Relaxed structures: Pmmm KAuO2(010) on Cmcm BaZnOS(010)

4 cells of KAuO2(010) on 3 of BaZnOS(010), with [100] along [001]; the film is strained by +1.6% and +0.7% in the plane and −1.0% along its normal. The learned potential PET-MAD placed the film on the substrate, for up to three pairs of terminations. DFT then relaxed up to 6 Å on each side of the interface, with the rest of the substrate held and the rest of the film rigid, and the same atoms of each slab alone.

The interface (28 Au, 18 Ba, 28 K, 74 O, 18 S and 18 Zn atoms), relaxed in r2SCAN+rVV10:
184
Lattice="0 6.0943 0 -11.7958 0 0 0 0 57.6" pbc="T T F"
S -9.831 1.525 6.562
S -5.899 1.525 6.562
S -1.967 1.525 6.562
Zn -7.866 1.521 7.73
Zn -3.934 1.521 7.73
Zn -0.002 1.521 7.73
Ba -9.829 4.568 7.73
Ba -5.896 4.568 7.73
Ba -1.965 4.568 7.73
O -7.868 3.073 9.024
O -3.936 3.073 9.024
O -0.004 3.073 9.024
O -7.867 6.058 9.013
O -3.935 6.058 9.013
O -0.003 6.058 9.013
Zn -7.864 4.57 10.312
Zn -3.932 4.57 10.312
Zn 0 4.57 10.312
Ba -9.826 1.526 10.368
Ba -5.894 1.526 10.368
Ba -1.962 1.526 10.368
S -9.83 4.571 11.508
S -5.898 4.571 11.508
S -1.966 4.571 11.508
S -7.864 1.524 12.96
S -3.932 1.524 12.96
S 0 1.524 12.96
Ba -7.864 4.571 14.072
Ba -3.932 4.571 14.072
Ba 0 4.571 14.072
Zn -9.83 1.524 14.179
Zn -5.898 1.524 14.179
Zn -1.966 1.524 14.179
O -9.83 0 15.443
O -5.898 0 15.443
O -1.966 0 15.443
O -9.83 3.047 15.443
O -5.898 3.047 15.443
O -1.966 3.047 15.443
Zn -9.83 4.571 16.707
Zn -5.898 4.571 16.707
Zn -1.966 4.571 16.707
Ba -7.864 1.524 16.814
Ba -3.932 1.524 16.814
Ba 0 1.524 16.814
S -7.864 4.571 17.926
S -3.932 4.571 17.926
S 0 4.571 17.926
S -9.838 1.532 19.358
S -5.898 1.532 19.392
S -1.958 1.532 19.358
Ba -9.839 4.581 20.513
Ba -5.898 4.58 20.537
Ba -1.957 4.581 20.513
Zn -7.886 1.533 20.574
Zn -3.911 1.533 20.573
Zn 0 1.533 20.581
O -11.794 0.045 21.874
O -7.89 0.046 21.872
O -3.907 0.046 21.872
O -7.892 3.018 21.877
O -3.903 3.018 21.877
O -0.001 3.019 21.88
Zn -7.909 4.581 23.146
Zn -3.887 4.583 23.146
Ba -9.834 1.536 23.215
Ba -5.899 1.532 23.159
Ba -1.963 1.541 23.213
Zn -0.001 4.583 23.15
S -5.898 4.576 24.218
S -9.846 4.586 24.343
S -1.95 4.589 24.344
K -11.783 4.828 27.117
K -5.881 4.848 27.275
O -10.161 0.307 28.536
O -1.607 0.302 28.545
O -7.533 0.311 28.582
O -4.233 0.306 28.596
Au -8.848 1.835 28.578
Au -2.919 1.831 28.585
O -10.16 3.363 28.592
O -7.535 3.359 28.636
O -4.232 3.354 28.641
O -1.607 3.357 28.591
Au -8.848 4.883 28.618
Au -2.919 4.877 28.625
K -11.78 1.823 30.188
K -5.886 1.822 30.193
K -11.781 4.872 30.424
K -5.882 4.869 30.474
O -10.161 0.3 32.071
O -7.507 0.3 32.084
O -4.259 0.298 32.088
O -1.606 0.298 32.073
Au -8.834 1.822 32.081
Au -2.933 1.821 32.083
O -10.161 3.345 32.081
O -7.508 3.345 32.094
O -4.259 3.343 32.096
O -1.606 3.343 32.08
Au -8.835 4.87 32.087
Au -2.932 4.868 32.088
K -11.781 1.819 33.823
K -5.883 1.819 33.823
K -11.781 4.866 33.823
K -5.883 4.866 33.823
O -10.162 0.301 35.565
O -7.504 0.288 35.566
O -4.264 0.301 35.565
O -1.607 0.288 35.566
Au -8.834 1.818 35.565
Au -2.936 1.818 35.565
O -10.162 3.348 35.565
O -7.504 3.335 35.566
O -4.264 3.348 35.565
O -1.607 3.335 35.566
Au -8.834 4.865 35.565
Au -2.936 4.865 35.565
K -11.781 1.819 37.308
K -5.883 1.819 37.308
K -11.781 4.866 37.308
K -5.883 4.866 37.308
O -10.162 0.301 39.05
O -7.504 0.288 39.051
O -4.264 0.301 39.05
O -1.607 0.288 39.051
Au -8.834 1.818 39.05
Au -2.936 1.818 39.05
O -10.162 3.348 39.05
O -7.504 3.335 39.051
O -4.264 3.348 39.05
O -1.607 3.335 39.051
Au -8.834 4.865 39.05
Au -2.936 4.865 39.05
K -11.781 1.819 40.793
K -5.883 1.819 40.793
K -11.781 4.866 40.793
K -5.883 4.866 40.793
O -10.162 0.301 42.535
O -7.504 0.288 42.536
O -4.264 0.301 42.535
O -1.607 0.288 42.536
Au -8.834 1.818 42.535
Au -2.936 1.818 42.535
O -10.162 3.348 42.535
O -7.504 3.335 42.536
O -4.264 3.348 42.535
O -1.607 3.335 42.536
Au -8.834 4.865 42.535
Au -2.936 4.865 42.535
K -11.781 1.819 44.278
K -5.883 1.819 44.278
K -11.781 4.866 44.278
K -5.883 4.866 44.278
O -10.164 0.296 46.011
O -7.508 0.295 46.011
O -4.266 0.296 46.011
O -1.611 0.295 46.011
Au -8.836 1.82 46.007
Au -2.938 1.82 46.007
O -10.164 3.344 46.011
O -7.508 3.343 46.011
O -4.266 3.344 46.011
O -1.61 3.343 46.011
Au -8.835 4.867 46.005
Au -2.938 4.867 46.005
K -11.783 1.82 47.672
K -5.885 1.82 47.672
K -11.782 4.867 47.907
K -5.884 4.867 47.907
O -10.155 0.302 49.507
O -7.515 0.303 49.51
O -4.258 0.302 49.507
O -1.617 0.303 49.51
Au -8.835 1.82 49.455
Au -2.937 1.82 49.455
O -10.155 3.336 49.507
O -7.516 3.336 49.509
O -4.257 3.336 49.507
O -1.618 3.336 49.509
Au -8.835 4.867 49.516
Au -2.937 4.867 49.516
K -11.78 1.818 50.995
K -5.882 1.818 50.995

The strained slab of Pmmm KAuO2(010) alone (28 Au, 28 K and 56 O atoms), relaxed in r2SCAN+rVV10:
112
Lattice="0 6.0943 0 -11.7958 0 0 0 0 38.4" pbc="T T F"
K -11.78 4.857 7.314
K -5.882 4.857 7.314
O -10.147 0.282 8.745
O -7.516 0.282 8.743
O -4.249 0.282 8.743
O -1.618 0.282 8.743
Au -8.831 1.81 8.744
Au -2.933 1.81 8.743
O -10.147 3.339 8.744
O -7.516 3.339 8.743
O -4.249 3.339 8.743
O -1.618 3.339 8.743
Au -8.831 4.858 8.781
Au -2.933 4.858 8.781
K -11.78 1.812 10.348
K -5.882 1.812 10.346
K -11.781 4.859 10.595
K -5.882 4.859 10.596
O -10.158 0.29 12.232
O -7.505 0.29 12.232
O -4.26 0.29 12.232
O -1.607 0.29 12.232
Au -8.832 1.812 12.231
Au -2.934 1.813 12.231
O -10.158 3.334 12.232
O -7.505 3.334 12.232
O -4.26 3.335 12.232
O -1.607 3.335 12.232
Au -8.832 4.859 12.236
Au -2.934 4.86 12.236
K -11.779 1.812 13.972
K -5.881 1.812 13.972
K -11.779 4.859 13.972
K -5.881 4.859 13.972
O -10.16 0.294 15.714
O -7.502 0.282 15.715
O -4.262 0.294 15.714
O -1.605 0.282 15.715
Au -8.832 1.811 15.714
Au -2.934 1.811 15.714
O -10.16 3.341 15.714
O -7.502 3.329 15.715
O -4.262 3.341 15.714
O -1.605 3.329 15.715
Au -8.832 4.858 15.714
Au -2.934 4.858 15.714
K -11.779 1.812 17.457
K -5.881 1.812 17.457
K -11.779 4.859 17.457
K -5.881 4.859 17.457
O -10.16 0.294 19.199
O -7.502 0.282 19.2
O -4.262 0.294 19.199
O -1.605 0.282 19.2
Au -8.832 1.811 19.199
Au -2.934 1.811 19.199
O -10.16 3.341 19.199
O -7.502 3.329 19.2
O -4.262 3.341 19.199
O -1.605 3.329 19.2
Au -8.832 4.858 19.199
Au -2.934 4.858 19.199
K -11.779 1.812 20.942
K -5.881 1.812 20.942
K -11.779 4.859 20.942
K -5.881 4.859 20.942
O -10.16 0.294 22.684
O -7.502 0.282 22.685
O -4.262 0.294 22.684
O -1.605 0.282 22.685
Au -8.832 1.811 22.684
Au -2.934 1.811 22.684
O -10.16 3.341 22.684
O -7.502 3.329 22.685
O -4.262 3.341 22.684
O -1.605 3.329 22.685
Au -8.832 4.858 22.684
Au -2.934 4.858 22.684
K -11.779 1.812 24.427
K -5.881 1.812 24.427
K -11.779 4.859 24.427
K -5.881 4.859 24.427
O -10.162 0.289 26.16
O -7.506 0.288 26.16
O -4.264 0.289 26.16
O -1.609 0.288 26.16
Au -8.834 1.813 26.156
Au -2.936 1.813 26.156
O -10.162 3.338 26.16
O -7.506 3.337 26.16
O -4.264 3.338 26.16
O -1.608 3.337 26.16
Au -8.833 4.86 26.154
Au -2.935 4.86 26.154
K -11.78 1.813 27.821
K -5.883 1.813 27.821
K -11.78 4.86 28.056
K -5.882 4.86 28.056
Au -8.833 1.813 29.604
Au -2.935 1.813 29.604
O -10.153 0.296 29.656
O -7.513 0.296 29.658
O -4.255 0.296 29.656
O -1.615 0.296 29.658
O -10.153 3.329 29.656
O -7.514 3.329 29.657
O -4.255 3.329 29.656
O -1.616 3.329 29.657
Au -8.833 4.86 29.665
Au -2.935 4.86 29.665
K -11.778 1.811 31.143
K -5.88 1.811 31.143
